Relaxed structures from a DFT study of one Pd atom on free-standing monolayer 1T-HfS2 with two S vacancies, one in each face and as close as they can be

They can include metastable forms and reference structures, such as a clean host or a free molecule. Learned potentials proposed many of the starting structures, and made any amorphous part.

A slab (Hf16PdS30), relaxed in r2SCAN+rVV10:
47
Lattice="14.5334 0 0 -7.2667 12.5863 0 0 0 17" pbc="T T F"
S 2.75 5.77 6.938
S -0.896 12.087 6.938
S 0.858 2.601 6.991
S 4.561 2.636 7.014
S -0.925 5.763 6.971
S 9.961 5.753 6.954
S -2.74 8.908 6.971
S 0.917 8.922 6.986
S -4.587 12.033 6.99
S 8.191 2.614 7.061
S 11.831 2.598 7.062
S 6.357 5.791 7.061
S 4.546 8.993 7.114
S 8.164 8.951 7.061
S 2.793 12.03 7.114
Hf 2.717 1.571 8.369
Hf 0.94 4.775 8.384
Hf 11.76 4.775 8.418
Hf 2.679 7.802 8.435
Hf 10.013 7.801 8.417
Hf -0.918 7.863 8.373
Hf -2.664 11.016 8.384
Hf 0.828 11.009 8.434
Hf 6.354 1.576 8.481
Hf 9.983 1.573 8.491
Hf 4.54 4.718 8.481
Hf 8.167 4.717 8.519
Hf 6.351 7.863 8.49
Hf -0.891 1.839 8.583
Hf -6.122 10.899 8.583
Hf 4.264 10.856 8.735
S 11.934 0.49 9.843
S 6.389 10.094 9.843
S 4.496 0.506 9.856
S 8.16 0.509 9.915
S 2.685 3.644 9.857
S 6.342 3.664 9.941
S 10 3.677 9.912
S -2.711 6.828 9.873
S 0.869 6.805 9.856
S 4.519 6.816 9.915
S 8.183 6.826 9.911
S -0.941 9.94 9.855
Pd 0.868 0.503 10.018
S -0.897 3.766 9.971
S -4.456 9.93 9.97
S 2.568 9.876 10.062

A slab (Hf16PdS30), relaxed in r2SCAN+rVV10:
47
Lattice="14.5334 0 0 -7.2667 12.5863 0 0 0 17" pbc="T T F"
S 9.927 5.734 6.929
S -0.92 5.776 6.939
S -2.727 8.906 6.939
S 0.862 2.6 6.971
S 4.538 2.623 6.981
S 8.147 2.598 7.043
S 11.7 2.633 6.95
S 2.75 5.794 6.983
S 6.322 5.761 7.043
S 8.128 8.82 6.95
S 0.948 8.941 6.984
S -4.586 12.036 6.971
S -0.876 12.075 6.983
S 4.566 9.059 7.163
S 2.86 12.015 7.163
Hf 2.787 1.611 8.306
Hf -1.004 1.905 8.389
Hf 0.913 4.792 8.382
Hf 11.743 4.806 8.389
Hf 10.031 7.77 8.389
Hf -0.91 7.868 8.366
Hf 2.711 7.851 8.449
Hf -6.121 10.768 8.389
Hf -2.662 10.985 8.382
Hf 0.886 11.012 8.449
Hf 6.378 1.567 8.496
Hf 9.967 1.591 8.503
Hf 4.544 4.744 8.496
Hf 8.156 4.711 8.487
Hf 6.359 7.84 8.503
Hf 4.413 10.941 8.833
Pd 6.852 12.35 9.647
S 4.442 0.505 9.83
S 2.656 3.598 9.83
S 8.135 0.511 9.94
S 6.338 3.662 9.922
S 9.996 3.716 9.893
S -0.917 3.764 9.89
S -2.697 6.836 9.872
S 0.886 6.816 9.857
S 4.508 6.794 9.94
S 8.214 6.803 9.893
S -4.468 9.914 9.889
S -0.923 9.949 9.857
S 11.795 0.645 9.971
S 6.454 9.896 9.971
S 2.633 9.913 10.071

A slab (Hf16PdS30), relaxed in r2SCAN+rVV10:
47
Lattice="14.5334 0 0 -7.2667 12.5863 0 0 0 17" pbc="T T F"
S 8.194 8.57 6.822
S -4.415 12.011 6.788
S 4.607 2.67 6.934
S 6.323 5.578 6.987
S -2.654 8.815 7.048
S 8.132 2.591 7.145
S 0.754 2.705 7.123
S 9.998 5.618 7.073
S 2.697 5.798 7.146
S -0.867 12.041 7.056
S 11.737 2.57 7.225
S -0.95 5.725 7.174
S 0.938 8.924 7.161
S 2.687 12.102 7.217
Pd 0.552 0.405 7.306
S 4.661 9.103 7.358
Hf -5.852 10.532 8.058
Hf 2.888 1.653 8.216
Hf 6.395 7.545 8.294
Hf 10.095 7.677 8.488
Hf -2.616 10.929 8.466
Hf 6.36 1.523 8.574
Hf 8.204 4.628 8.597
Hf 0.889 4.74 8.59
Hf 4.504 4.683 8.602
Hf -0.906 7.827 8.577
Hf 2.7 7.856 8.607
Hf 0.798 10.999 8.634
Hf 9.852 1.62 8.716
Hf 11.757 4.757 8.667
Hf 13.336 1.757 8.801
Hf 4.214 11.116 8.758
S 6.742 11.662 8.957
S 4.373 0.489 9.835
S 2.725 3.489 9.914
S 4.649 6.791 9.949
S 8.123 6.838 9.917
S -4.523 9.887 9.914
S 6.324 3.62 10.005
S -0.963 9.916 10.044
S 8.043 0.498 10.119
S 9.926 3.715 10.141
S -2.694 6.822 10.083
S 0.944 6.8 10.054
S 11.613 0.6 10.212
S -0.889 3.712 10.172
S 2.674 9.939 10.176
